Relaxed structures: C2/c Pd5B2(100) on R-3m Bi2GeTe4(0001)

4 cells of Pd5B2(100) on 7 of Bi2GeTe4(0001), with [02-1] along [41-50]; the film is strained by +4.7% and +0.0% in the plane and −1.8% along its normal. The learned potential PET-MAD placed the film on the substrate, for up to three pairs of terminations. DFT then relaxed up to 6 Å on each side of the interface, with the rest of the substrate held and the rest of the film rigid, and the same atoms of each slab alone.

The interface (32 B, 28 Bi, 14 Ge, 80 Pd and 56 Te atoms), relaxed in r2SCAN+rVV10:
210
Lattice="-2.1663 11.2564 0 -8.6652 -7.5043 0 0 0 51.2" pbc="T T F"
Te -8.662 -2.5 6.565
Te -4.33 -2.5 6.565
Te -6.496 1.252 6.565
Te -2.163 1.252 6.565
Te -8.662 5.005 6.565
Te -4.33 5.005 6.565
Te -2.163 8.757 6.565
Bi -6.493 -3.751 8.307
Bi -8.66 0.001 8.307
Bi -4.327 0.001 8.307
Bi -10.826 3.754 8.307
Bi -6.493 3.754 8.307
Bi -2.161 3.754 8.307
Bi -4.327 7.506 8.307
Te -8.663 -5.001 10.415
Te -6.497 -1.249 10.415
Te -2.164 -1.249 10.415
Te -8.663 2.503 10.415
Te -4.331 2.503 10.415
Te -6.497 6.255 10.415
Te -2.164 6.255 10.415
Ge -8.665 -2.501 12.052
Ge -4.333 -2.501 12.052
Ge -6.499 1.251 12.052
Ge -2.166 1.251 12.052
Ge -8.665 5.003 12.052
Ge -4.333 5.003 12.052
Ge -2.166 8.755 12.052
Te -6.499 -3.752 13.699
Te -8.665 0 13.699
Te -4.333 0 13.699
Te 0 0 13.699
Te -6.499 3.752 13.699
Te -2.166 3.752 13.699
Te -4.333 7.504 13.699
Bi -8.665 -5.003 15.792
Bi -6.499 -1.251 15.792
Bi -2.166 -1.251 15.792
Bi -8.665 2.501 15.792
Bi -4.333 2.501 15.792
Bi -6.499 6.254 15.792
Bi -2.166 6.254 15.792
Te -8.665 -2.501 17.538
Te -4.333 -2.501 17.538
Te -6.499 1.251 17.538
Te -2.166 1.251 17.538
Te -8.665 5.003 17.538
Te -4.333 5.003 17.538
Te -2.166 8.755 17.538
Te -6.499 -3.752 20.659
Te -8.665 0 20.659
Te -4.333 0 20.659
Te 0 0 20.659
Te -6.499 3.752 20.659
Te -2.166 3.752 20.659
Te -4.333 7.504 20.659
Bi -8.665 -5.003 22.405
Bi -6.499 -1.251 22.405
Bi -2.166 -1.251 22.405
Bi -8.665 2.501 22.405
Bi -4.333 2.501 22.405
Bi -6.499 6.254 22.405
Bi -2.166 6.254 22.405
Te -8.665 -2.501 24.498
Te -4.333 -2.501 24.498
Te -6.499 1.251 24.498
Te -2.166 1.251 24.498
Te -8.665 5.003 24.498
Te -4.333 5.003 24.498
Te -2.166 8.755 24.498
Ge -6.499 -3.752 26.145
Ge -8.665 0 26.145
Ge -4.333 0 26.145
Ge 0 0 26.145
Ge -6.499 3.752 26.145
Ge -2.166 3.752 26.145
Ge -4.333 7.504 26.145
Te -2.192 -1.234 27.749
Te -8.611 -5.059 27.789
Te -6.447 -1.25 27.752
Te -4.252 2.503 27.765
Te -6.554 6.309 27.846
Te -2.171 6.261 27.803
Te -8.704 2.532 27.883
Bi -6.456 1.246 29.723
Bi -8.631 -2.579 29.765
Bi -4.428 5.047 29.799
Bi -4.33 -2.428 29.943
Bi -2.089 1.223 29.915
Bi -2.251 8.757 29.9
Bi -8.659 5.003 30.012
Te -8.633 -0.026 31.4
Te -2.219 3.839 31.497
Te -6.404 3.62 31.71
Te -6.546 -3.668 31.827
Te -4.314 0.089 31.762
Te -4.435 7.481 31.811
Te -2.16 11.197 31.907
Pd -7.713 -5.402 33.614
Pd -3.316 -1.684 33.639
Pd -4.377 3.907 33.633
Pd -2.726 8.733 33.551
Pd -6.106 -0.772 33.666
Pd -7.145 5.07 33.782
Pd -8.691 0.398 33.907
Pd -1.638 3.162 33.904
Pd -6.551 2.217 34.348
Pd -2.276 5.89 34.324
Pd -5.568 -3.537 34.401
Pd -8.192 -2.527 34.371
Pd -1.189 0.245 34.39
Pd -3.932 1.077 34.359
Pd -9.337 3.085 34.355
Pd -4.944 6.819 34.393
B -5.762 0.428 35.24
B -4.004 5.082 35.238
B -7.391 -4.288 35.277
B -3.781 -2.787 35.275
B -9.205 -0.964 35.31
B -2.181 1.842 35.318
B -7.566 3.789 35.287
B -2.411 9.767 35.268
Pd -4.856 -1.264 36.226
Pd -5.829 4.569 36.233
Pd -8.643 5.315 36.248
Pd -4.226 9.253 36.224
Pd -9.112 -4.88 36.316
Pd -7.478 -0.173 36.304
Pd -3.252 3.389 36.269
Pd -1.617 8.098 36.262
Pd -6.971 -3.171 37
Pd -9.63 -2.079 37.001
Pd -2.592 0.737 37.008
Pd -5.345 1.514 36.98
Pd -7.976 2.639 36.981
Pd -10.746 3.387 36.998
Pd -3.7 6.199 36.984
Pd -6.348 7.338 36.986
B -5.325 5.737 38.24
B -8.577 -3.661 38.281
B -5.186 -2.614 38.292
B -1.535 -0.835 38.257
B -6.951 1.038 38.268
B -3.567 2.082 38.311
B -8.967 3.951 38.295
B -1.934 6.767 38.31
Pd -8.181 -5.713 38.698
Pd -3.616 -1.238 38.672
Pd -6.562 -1.017 38.694
Pd -9.028 0.653 38.676
Pd -1.992 3.458 38.686
Pd -4.956 3.681 38.672
Pd -7.398 5.341 38.67
Pd -3.327 8.37 38.666
Pd -6.636 -3.595 39.684
Pd -9.104 -1.992 39.688
Pd -2.064 0.822 39.688
Pd -5.012 1.096 39.684
Pd -7.48 2.698 39.688
Pd -10.428 2.972 39.684
Pd -3.387 5.786 39.684
Pd -5.855 7.389 39.688
Pd -9.092 -4.516 40.939
Pd -2.051 -1.701 40.939
Pd -5.061 -1.633 40.938
Pd -7.467 0.175 40.939
Pd -3.436 3.057 40.938
Pd -8.852 4.933 40.938
Pd -5.842 4.865 40.939
Pd -1.811 7.747 40.938
B -7.242 -1.946 41.028
B -3.569 -0.107 41.014
B -0.201 0.868 41.028
B -8.985 1.769 41.014
B -5.617 2.744 41.028
B -1.944 4.583 41.014
B -7.36 6.459 41.014
B -3.992 7.434 41.028
Pd -6.509 -3.703 42.302
Pd -8.954 -1.993 42.307
Pd -1.914 0.821 42.307
Pd -4.884 0.987 42.302
Pd -7.33 2.697 42.307
Pd -10.3 2.863 42.302
Pd -3.26 5.677 42.302
Pd -5.705 7.387 42.307
Pd -8.144 -5.79 43.473
Pd -3.527 -1.218 43.475
Pd -6.519 -1.1 43.473
Pd -8.943 0.658 43.475
Pd -1.902 3.473 43.475
Pd -4.894 3.59 43.473
Pd -7.318 5.349 43.475
Pd -3.269 8.28 43.473
B -6.596 -4.618 44.24
B -8.449 -1.218 44.242
B -4.971 0.072 44.24
B -1.409 1.596 44.242
B -10.387 1.948 44.24
B -6.824 3.472 44.242
B -3.347 4.762 44.24
B -5.2 8.163 44.242
Pd -8.131 -3.252 44.665
Pd -5.088 -3.217 44.665
Pd -1.091 -0.438 44.665
Pd -6.506 1.438 44.665
Pd -3.463 1.473 44.665
Pd -8.879 3.349 44.665
Pd -4.882 6.128 44.665
Pd -1.839 6.163 44.665

The strained slab of C2/c Pd5B2(100) alone (32 B and 80 Pd atoms), relaxed in r2SCAN+rVV10:
112
Lattice="-2.1663 11.2564 0 -8.6652 -7.5043 0 0 0 24" pbc="T T F"
Pd -7.734 -5.553 6.55
Pd -3.335 -1.609 6.55
Pd -6.109 -0.863 6.55
Pd -8.75 0.268 6.55
Pd -1.71 3.081 6.55
Pd -4.484 3.828 6.55
Pd -7.125 4.958 6.55
Pd -2.859 8.518 6.55
Pd -5.548 -3.604 7.16
Pd -8.239 -2.614 7.16
Pd -1.199 0.199 7.16
Pd -3.924 1.087 7.16
Pd -6.615 2.076 7.16
Pd -9.339 2.963 7.16
Pd -2.299 5.777 7.16
Pd -4.989 6.766 7.161
B -7.324 -4.313 8.021
B -3.78 -2.835 8.023
B -9.195 -0.959 8.022
B -5.699 0.377 8.02
B -2.155 1.855 8.023
B -7.571 3.732 8.023
B -4.075 5.067 8.021
B -2.45 9.758 8.021
Pd -9.103 -4.855 9.039
Pd -4.84 -1.306 9.039
Pd -7.478 -0.165 9.039
Pd -3.215 3.383 9.039
Pd -5.853 4.525 9.039
Pd -8.631 5.26 9.039
Pd -1.591 8.074 9.039
Pd -4.229 9.215 9.038
Pd -6.946 -3.197 9.771
Pd -9.588 -2.068 9.775
Pd -2.548 0.746 9.775
Pd -5.321 1.494 9.771
Pd -7.964 2.622 9.775
Pd -10.737 3.37 9.771
Pd -3.696 6.183 9.771
Pd -6.339 7.313 9.775
B -8.563 -3.647 11.02
B -5.166 -2.59 11.024
B -1.523 -0.833 11.02
B -6.939 1.043 11.02
B -3.541 2.1 11.023
B -8.957 3.976 11.024
B -5.314 5.733 11.02
B -1.917 6.79 11.023
Pd -8.17 -5.697 11.453
Pd -3.588 -1.225 11.457
Pd -6.545 -1.006 11.453
Pd -9.003 0.651 11.457
Pd -1.963 3.465 11.457
Pd -4.92 3.684 11.453
Pd -7.379 5.341 11.457
Pd -3.296 8.374 11.453
Pd -6.599 -3.587 12.46
Pd -9.067 -1.984 12.464
Pd -2.026 0.83 12.464
Pd -4.974 1.103 12.46
Pd -7.442 2.706 12.464
Pd -10.39 2.979 12.46
Pd -3.349 5.793 12.46
Pd -5.817 7.396 12.464
Pd -9.054 -4.508 13.716
Pd -2.014 -1.694 13.716
Pd -5.023 -1.626 13.715
Pd -7.429 0.182 13.716
Pd -3.398 3.064 13.715
Pd -8.814 4.94 13.715
Pd -5.805 4.872 13.716
Pd -1.774 7.755 13.715
B -8.829 -6.629 13.805
B -7.204 -1.939 13.805
B -3.532 -0.1 13.79
B -8.947 1.776 13.79
B -5.579 2.751 13.805
B -1.907 4.59 13.79
B -7.323 6.466 13.79
B -3.955 7.442 13.805
Pd -6.471 -3.696 15.079
Pd -8.917 -1.986 15.084
Pd -1.877 0.829 15.084
Pd -4.847 0.995 15.079
Pd -7.292 2.705 15.084
Pd -10.263 2.871 15.079
Pd -3.222 5.685 15.079
Pd -5.668 7.395 15.084
Pd -8.106 -5.783 16.25
Pd -6.481 -1.093 16.25
Pd -4.856 3.598 16.25
Pd -3.232 8.288 16.25
Pd -3.489 -1.21 16.252
Pd -8.905 0.666 16.252
Pd -1.864 3.48 16.252
Pd -7.28 5.356 16.252
B -6.558 -4.611 17.016
B -8.412 -1.21 17.019
B -4.934 0.079 17.016
B -1.371 1.604 17.019
B -10.349 1.955 17.016
B -6.787 3.48 17.019
B -3.309 4.769 17.016
B -5.162 8.17 17.019
Pd -8.094 -3.245 17.441
Pd -5.05 -3.21 17.441
Pd -1.053 -0.431 17.441
Pd -6.469 1.445 17.441
Pd -3.426 1.48 17.441
Pd -8.841 3.356 17.441
Pd -4.844 6.135 17.441
Pd -1.801 6.17 17.441

The interface (32 B, 28 Bi, 14 Ge, 80 Pd and 56 Te atoms), relaxed in r2SCAN+rVV10:
210
Lattice="-2.1663 11.2564 0 -8.6652 -7.5043 0 0 0 51.84" pbc="T T F"
Te -8.662 -2.5 6.78
Te -4.33 -2.5 6.78
Te -6.496 1.252 6.78
Te -2.163 1.252 6.78
Te -8.662 5.005 6.78
Te -4.33 5.005 6.78
Te -2.163 8.757 6.78
Bi -6.493 -3.751 8.522
Bi -8.66 0.001 8.522
Bi -4.327 0.001 8.522
Bi -10.826 3.754 8.522
Bi -6.493 3.754 8.522
Bi -2.161 3.754 8.522
Bi -4.327 7.506 8.522
Te -8.663 -5.001 10.63
Te -6.497 -1.249 10.63
Te -2.164 -1.249 10.63
Te -8.663 2.503 10.63
Te -4.331 2.503 10.63
Te -6.497 6.255 10.63
Te -2.164 6.255 10.63
Ge -8.665 -2.501 12.267
Ge -4.333 -2.501 12.267
Ge -6.499 1.251 12.267
Ge -2.166 1.251 12.267
Ge -8.665 5.003 12.267
Ge -4.333 5.003 12.267
Ge -2.166 8.755 12.267
Te -6.499 -3.752 13.914
Te -8.665 0 13.914
Te -4.333 0 13.914
Te 0 0 13.914
Te -6.499 3.752 13.914
Te -2.166 3.752 13.914
Te -4.333 7.504 13.914
Bi -8.665 -5.003 16.007
Bi -6.499 -1.251 16.007
Bi -2.166 -1.251 16.007
Bi -8.665 2.501 16.007
Bi -4.333 2.501 16.007
Bi -6.499 6.254 16.007
Bi -2.166 6.254 16.007
Te -8.665 -2.501 17.753
Te -4.333 -2.501 17.753
Te -6.499 1.251 17.753
Te -2.166 1.251 17.753
Te -8.665 5.003 17.753
Te -4.333 5.003 17.753
Te -2.166 8.755 17.753
Te -6.499 -3.752 20.874
Te -8.665 0 20.874
Te -4.333 0 20.874
Te 0 0 20.874
Te -6.499 3.752 20.874
Te -2.166 3.752 20.874
Te -4.333 7.504 20.874
Bi -8.665 -5.003 22.62
Bi -6.499 -1.251 22.62
Bi -2.166 -1.251 22.62
Bi -8.665 2.501 22.62
Bi -4.333 2.501 22.62
Bi -6.499 6.254 22.62
Bi -2.166 6.254 22.62
Te -8.665 -2.501 24.712
Te -4.333 -2.501 24.712
Te -6.499 1.251 24.712
Te -2.166 1.251 24.712
Te -8.665 5.003 24.712
Te -4.333 5.003 24.712
Te -2.166 8.755 24.712
Ge -6.499 -3.752 26.36
Ge -8.665 0 26.36
Ge -4.333 0 26.36
Ge 0 0 26.36
Ge -6.499 3.752 26.36
Ge -2.166 3.752 26.36
Ge -4.333 7.504 26.36
Te -8.675 -4.984 27.933
Te -2.152 -1.322 27.914
Te -6.392 -1.159 27.989
Te -4.273 2.46 27.992
Te -2.247 6.228 28.021
Te -8.773 2.587 28.059
Te -6.489 6.241 28.111
Bi -8.555 -2.461 29.773
Bi -2.106 0.969 30.037
Bi -6.531 1.286 29.955
Bi -4.339 4.886 30.03
Bi -2.129 8.79 30.022
Bi -8.617 5.312 30.192
Te -1.825 3.583 31.508
Te -8.607 -0.019 31.738
Te -6.538 -3.387 31.961
Te -10.792 3.639 32.035
Te -6.732 3.91 32.027
Bi -3.511 -2.369 32.126
Te -4.403 1.157 32.065
Te -3.493 6.791 32.295
Pd -6.389 -5.381 33.686
Pd -8.822 -3.654 33.667
Pd -7.223 1.059 33.727
Pd -10.208 1.312 33.668
Pd -3.136 4.141 33.747
Pd -5.602 5.742 33.691
Pd -1.888 -0.742 33.766
Pd -4.865 -0.645 33.803
Pd -3.392 -2.889 34.907
Pd -6.37 -2.777 34.934
Pd -4.72 1.976 34.928
Pd -7.159 3.687 34.906
Pd -10.168 3.859 34.927
B -8.187 -5.286 35.029
Pd -8.803 -0.983 34.962
Pd -1.736 1.891 34.994
B -1.567 4.945 35.046
Pd -3.074 6.702 34.998
B -6.639 -0.658 35.14
B -8.651 2.18 35.054
B -4.935 4.081 35.124
B -7.029 6.833 35.072
B -3.309 8.84 35.062
B -3.215 0.389 35.224
Pd -6.434 -5.232 36.349
Pd -8.9 -3.675 36.345
Pd -10.225 1.377 36.345
Pd -1.917 -0.892 36.387
Pd -4.822 -0.513 36.405
Pd -7.314 1.017 36.367
Pd -3.159 4.19 36.373
Pd -5.694 5.694 36.359
Pd -8.862 -6.257 37.379
Pd -4.782 -3.252 37.382
Pd -7.23 -1.564 37.368
Pd -3.152 1.464 37.368
Pd -5.601 3.127 37.361
Pd -8.568 3.343 37.359
Pd -1.518 6.153 37.392
Pd -3.988 7.811 37.399
B -6.882 -3.607 37.825
B -8.645 0.019 37.848
B -1.606 2.837 37.84
B -10.658 2.973 37.849
B -3.249 -1.883 37.863
B -5.243 1.103 37.855
B -7.02 4.692 37.86
B -3.611 5.787 37.852
Pd -8.627 -3.777 38.998
Pd -1.586 -0.963 38.998
Pd -4.501 -0.628 38.996
Pd -7.002 0.913 38.998
Pd -9.917 1.249 38.996
Pd -2.877 4.063 38.996
Pd -5.377 5.603 38.998
Pd -8.292 5.939 38.996
Pd -6.228 -2.656 39.888
Pd -8.729 -1.113 39.889
Pd -1.688 1.701 39.889
Pd -4.603 2.034 39.888
Pd -7.104 3.577 39.889
Pd -10.019 3.91 39.888
Pd -2.978 6.724 39.888
Pd -5.479 8.267 39.889
B -8.05 -2.911 40.864
B -4.586 -1.662 40.867
B -1.009 -0.097 40.864
B -10.002 0.214 40.867
B -6.425 1.779 40.864
B -2.961 3.029 40.867
B -8.377 4.905 40.867
B -4.8 6.469 40.864
Pd -7.35 -4.755 41.653
Pd -2.894 -0.645 41.654
Pd -5.725 -0.064 41.653
Pd -8.31 1.231 41.654
Pd -1.27 4.045 41.654
Pd -4.1 4.626 41.653
Pd -6.686 5.921 41.654
Pd -2.476 9.316 41.653
Pd -5.374 -2.741 42.484
Pd -8.002 -1.573 42.484
Pd -0.962 1.241 42.484
Pd -3.749 1.949 42.484
Pd -6.377 3.117 42.484
Pd -9.165 3.825 42.484
Pd -2.125 6.639 42.484
Pd -4.753 7.807 42.484
B -7.99 -5.945 43.868
B -9.698 -2.124 43.869
B -6.365 -1.255 43.868
B -2.657 0.69 43.869
B -8.073 2.567 43.869
B -4.741 3.435 43.868
B -6.448 7.257 43.869
B -3.116 8.125 43.868
Pd -8.309 -3.881 44.128
Pd -1.268 -1.067 44.128
Pd -4.186 -0.731 44.132
Pd -6.684 0.809 44.128
Pd -9.602 1.145 44.132
Pd -2.562 3.959 44.132
Pd -5.059 5.499 44.128
Pd -7.977 5.835 44.132
Pd -5.808 -2.811 45.099
Pd -8.298 -1.242 45.1
Pd -1.257 1.572 45.1
Pd -4.184 1.88 45.099
Pd -6.673 3.448 45.1
Pd -9.599 3.756 45.099
Pd -2.559 6.57 45.099
Pd -5.048 8.139 45.1

The strained slab of C2/c Pd5B2(100) alone (32 B and 80 Pd atoms), relaxed in r2SCAN+rVV10:
112
Lattice="-2.1663 11.2564 0 -8.6652 -7.5043 0 0 0 25.6" pbc="T T F"
Pd -6.519 -5.166 7.147
Pd -9.019 -3.628 7.147
Pd -1.975 -0.814 7.149
Pd -4.892 -0.476 7.15
Pd -10.308 1.399 7.148
Pd -3.27 4.217 7.146
Pd -5.77 5.752 7.147
Pd -7.391 1.061 7.15
Pd -3.58 -2.878 8.111
Pd -6.502 -2.554 8.111
Pd -8.998 -1.001 8.112
Pd -1.956 1.814 8.113
Pd -4.875 2.139 8.11
Pd -7.372 3.69 8.114
Pd -10.292 4.013 8.111
Pd -3.252 6.827 8.114
B -8.46 -5.187 8.398
B -5.116 -4.285 8.397
B -6.84 -0.499 8.403
B -3.491 0.407 8.397
B -8.906 2.28 8.394
B -5.211 4.195 8.398
B -1.865 5.092 8.396
B -3.589 8.883 8.4
Pd -6.81 -4.847 9.761
Pd -2.409 -0.881 9.762
Pd -5.189 -0.151 9.762
Pd -7.825 0.996 9.763
Pd -0.778 3.809 9.762
Pd -3.561 4.533 9.761
Pd -6.194 5.687 9.762
Pd -1.94 9.227 9.761
Pd -4.887 -2.98 10.571
Pd -7.461 -1.659 10.573
Pd -0.422 1.153 10.572
Pd -3.261 1.71 10.574
Pd -5.837 3.03 10.572
Pd -8.677 3.585 10.574
Pd -1.637 6.399 10.573
Pd -4.211 7.721 10.575
B -6.768 -3.493 11.37
B -3.209 -1.971 11.372
B -8.624 -0.094 11.373
B -5.143 1.199 11.372
B -1.582 2.72 11.371
B -10.559 3.074 11.371
B -6.999 4.597 11.371
B -3.519 5.887 11.37
Pd -8.588 -3.772 12.36
Pd -1.547 -0.958 12.36
Pd -4.463 -0.622 12.358
Pd -6.963 0.918 12.36
Pd -9.878 1.254 12.358
Pd -2.838 4.068 12.358
Pd -5.338 5.608 12.36
Pd -8.254 5.944 12.358
Pd -6.189 -2.651 13.25
Pd -4.564 2.039 13.25
Pd -9.98 3.915 13.25
Pd -2.939 6.729 13.25
Pd -8.69 -1.108 13.251
Pd -1.649 1.706 13.251
Pd -7.065 3.582 13.251
Pd -5.441 8.272 13.251
B -8.011 -2.906 14.226
B -4.547 -1.656 14.229
B -0.971 -0.092 14.226
B -9.963 0.22 14.229
B -6.386 1.784 14.226
B -2.922 3.034 14.229
B -8.338 4.91 14.229
B -4.762 6.474 14.226
Pd -7.311 -4.749 15.015
Pd -2.856 -0.64 15.016
Pd -5.686 -0.059 15.015
Pd -8.271 1.236 15.016
Pd -1.231 4.05 15.016
Pd -4.061 4.631 15.015
Pd -6.647 5.926 15.016
Pd -2.437 9.321 15.015
Pd -5.335 -2.736 15.846
Pd -7.963 -1.568 15.846
Pd -0.923 1.246 15.846
Pd -3.711 1.954 15.846
Pd -6.338 3.122 15.846
Pd -9.126 3.83 15.846
Pd -2.086 6.644 15.846
Pd -4.714 7.812 15.846
B -7.951 -5.94 17.23
B -9.659 -2.119 17.231
B -6.327 -1.25 17.23
B -2.619 0.696 17.231
B -8.034 2.572 17.231
B -4.702 3.44 17.23
B -6.41 7.262 17.231
B -3.077 8.13 17.23
Pd -8.27 -3.876 17.49
Pd -1.23 -1.062 17.49
Pd -4.147 -0.726 17.494
Pd -6.645 0.814 17.49
Pd -9.563 1.15 17.494
Pd -2.523 3.964 17.494
Pd -5.021 5.504 17.49
Pd -7.939 5.84 17.494
Pd -5.769 -2.806 18.461
Pd -8.259 -1.237 18.462
Pd -1.219 1.577 18.462
Pd -4.145 1.885 18.461
Pd -6.634 3.454 18.462
Pd -9.56 3.761 18.461
Pd -2.52 6.575 18.461
Pd -5.01 8.144 18.462

The interface (32 B, 28 Bi, 14 Ge, 80 Pd and 56 Te atoms), relaxed in r2SCAN+rVV10:
210
Lattice="-2.1663 11.2564 0 -8.6652 -7.5043 0 0 0 51.84" pbc="T T F"
Te -8.662 -2.5 6.633
Te -4.33 -2.5 6.633
Te -6.496 1.252 6.633
Te -2.163 1.252 6.633
Te -8.662 5.005 6.633
Te -4.33 5.005 6.633
Te -2.163 8.757 6.633
Bi -6.493 -3.751 8.376
Bi -8.66 0.001 8.376
Bi -4.327 0.001 8.376
Bi -10.826 3.754 8.376
Bi -6.493 3.754 8.376
Bi -2.161 3.754 8.376
Bi -4.327 7.506 8.376
Te -8.663 -5.001 10.484
Te -6.497 -1.249 10.484
Te -2.164 -1.249 10.484
Te -8.663 2.503 10.484
Te -4.331 2.503 10.484
Te -6.497 6.255 10.484
Te -2.164 6.255 10.484
Ge -8.665 -2.501 12.121
Ge -4.333 -2.501 12.121
Ge -6.499 1.251 12.121
Ge -2.166 1.251 12.121
Ge -8.665 5.003 12.121
Ge -4.333 5.003 12.121
Ge -2.166 8.755 12.121
Te -6.499 -3.752 13.768
Te -8.665 0 13.768
Te -4.333 0 13.768
Te 0 0 13.768
Te -6.499 3.752 13.768
Te -2.166 3.752 13.768
Te -4.333 7.504 13.768
Bi -8.665 -5.003 15.86
Bi -6.499 -1.251 15.86
Bi -2.166 -1.251 15.86
Bi -8.665 2.501 15.86
Bi -4.333 2.501 15.86
Bi -6.499 6.254 15.86
Bi -2.166 6.254 15.86
Te -8.665 -2.501 17.606
Te -4.333 -2.501 17.606
Te -6.499 1.251 17.606
Te -2.166 1.251 17.606
Te -8.665 5.003 17.606
Te -4.333 5.003 17.606
Te -2.166 8.755 17.606
Te -6.499 -3.752 20.727
Te -8.665 0 20.727
Te -4.333 0 20.727
Te 0 0 20.727
Te -6.499 3.752 20.727
Te -2.166 3.752 20.727
Te -4.333 7.504 20.727
Bi -8.665 -5.003 22.473
Bi -6.499 -1.251 22.473
Bi -2.166 -1.251 22.473
Bi -8.665 2.501 22.473
Bi -4.333 2.501 22.473
Bi -6.499 6.254 22.473
Bi -2.166 6.254 22.473
Te -8.665 -2.501 24.566
Te -4.333 -2.501 24.566
Te -6.499 1.251 24.566
Te -2.166 1.251 24.566
Te -8.665 5.003 24.566
Te -4.333 5.003 24.566
Te -2.166 8.755 24.566
Ge -6.499 -3.752 26.213
Ge -8.665 0 26.213
Ge -4.333 0 26.213
Ge 0 0 26.213
Ge -6.499 3.752 26.213
Ge -2.166 3.752 26.213
Ge -4.333 7.504 26.213
Te -8.661 -4.999 27.82
Te -6.507 -1.243 27.843
Te -8.706 2.506 27.822
Te -2.156 -1.248 27.853
Te -4.299 2.521 27.917
Te -6.492 6.209 27.881
Te -2.169 6.268 27.856
Bi -4.303 -2.585 29.932
Bi -8.726 -2.495 29.912
Bi -6.599 1.221 29.875
Bi -2.107 1.205 29.929
Bi -4.38 4.987 29.926
Bi -8.754 4.941 30.013
Bi -2.271 8.791 29.985
Te -4.372 0.011 31.539
Te -6.523 -3.758 31.647
Te -8.702 -0.007 31.704
Te -2.121 3.7 31.745
Te -6.52 3.766 31.681
Te -4.375 7.584 31.831
Te -2.172 11.158 31.92
Pd -2.175 -1.823 34.008
Pd -9.992 1.958 34.006
Pd -0.596 2.935 34.022
Pd -6.232 -4.581 34.114
Pd -7.63 0.09 34.114
Pd -4.591 0.057 34.116
Pd -6.02 4.75 34.102
Pd -2.968 4.769 34.071
B -7.739 -5.928 34.623
B -6.096 -1.303 34.63
B -2.561 0.184 34.64
B -7.954 2.098 34.637
B -4.469 3.399 34.637
B -6.344 6.76 34.63
B -2.834 8.113 34.641
B -9.587 -2.596 34.661
Pd -0.619 0.392 35.345
Pd -4.667 -2.626 35.391
Pd -7.659 -2.421 35.407
Pd -3.066 2.056 35.406
Pd -6.023 2.248 35.407
Pd -8.506 3.951 35.375
Pd -1.461 6.759 35.415
Pd -4.402 6.944 35.386
Pd -7.598 -5.04 36.507
Pd -3.01 -0.637 36.498
Pd -5.969 -0.359 36.506
Pd -8.446 1.279 36.506
Pd -1.393 4.068 36.512
Pd -4.344 4.345 36.501
Pd -6.826 5.95 36.503
Pd -2.696 9.054 36.494
B -4.688 -1.487 37.84
B -1.315 -0.513 37.849
B -10.103 0.385 37.83
B -6.732 1.363 37.837
B -3.064 3.198 37.829
B -8.481 5.08 37.836
B -5.112 6.051 37.834
B -8.352 -3.32 37.853
Pd -6.159 -3.008 37.892
Pd -8.575 -1.219 37.889
Pd -1.537 1.583 37.888
Pd -4.537 1.683 37.903
Pd -6.954 3.466 37.887
Pd -9.954 3.568 37.895
Pd -2.915 6.379 37.908
Pd -5.328 8.148 37.895
Pd -7.747 -4.986 39.136
Pd -3.175 -0.57 39.132
Pd -6.123 -0.296 39.136
Pd -8.591 1.307 39.132
Pd -1.55 4.121 39.132
Pd -4.498 4.394 39.136
Pd -6.966 5.997 39.132
Pd -2.873 9.084 39.136
Pd -4.693 -2.559 40.316
Pd -7.689 -2.469 40.318
Pd -0.648 0.345 40.318
Pd -3.068 2.132 40.316
Pd -6.064 2.221 40.318
Pd -8.484 4.008 40.316
Pd -1.443 6.822 40.316
Pd -4.439 6.911 40.318
B -6.219 -4.057 40.592
B -7.967 -0.349 40.608
B -4.594 0.633 40.592
B -10.01 2.509 40.592
B -0.926 2.465 40.608
B -6.342 4.341 40.608
B -2.969 5.323 40.592
B -4.717 9.031 40.608
Pd -7.854 -4.86 41.823
Pd -3.34 -0.575 41.82
Pd -6.229 -0.169 41.823
Pd -8.756 1.301 41.82
Pd -1.716 4.115 41.82
Pd -4.604 4.521 41.823
Pd -7.131 5.991 41.82
Pd -2.98 9.211 41.823
Pd -6.067 -2.832 42.646
Pd -8.604 -1.398 42.643
Pd -1.564 1.416 42.643
Pd -4.442 1.858 42.646
Pd -6.98 3.292 42.643
Pd -9.858 3.734 42.646
Pd -2.817 6.548 42.646
Pd -5.355 7.982 42.643
B -8.604 -5.921 43.987
B -4.896 -3.977 43.986
B -6.979 -1.231 43.987
B -3.271 0.713 43.986
B -8.687 2.589 43.986
B -5.354 3.459 43.987
B -1.647 5.403 43.986
B -3.73 8.149 43.987
Pd -6.382 -5.445 44.238
Pd -8.863 -3.846 44.237
Pd -1.823 -1.032 44.237
Pd -4.757 -0.754 44.238
Pd -7.239 0.844 44.237
Pd -10.173 1.122 44.238
Pd -3.132 3.936 44.238
Pd -5.614 5.534 44.237
Pd -8.931 -1.233 45.248
Pd -1.89 1.581 45.248
Pd -7.306 3.457 45.248
Pd -5.681 8.147 45.248
Pd -6.428 -2.767 45.251
Pd -4.803 1.923 45.251
Pd -10.219 3.799 45.251
Pd -3.178 6.613 45.251
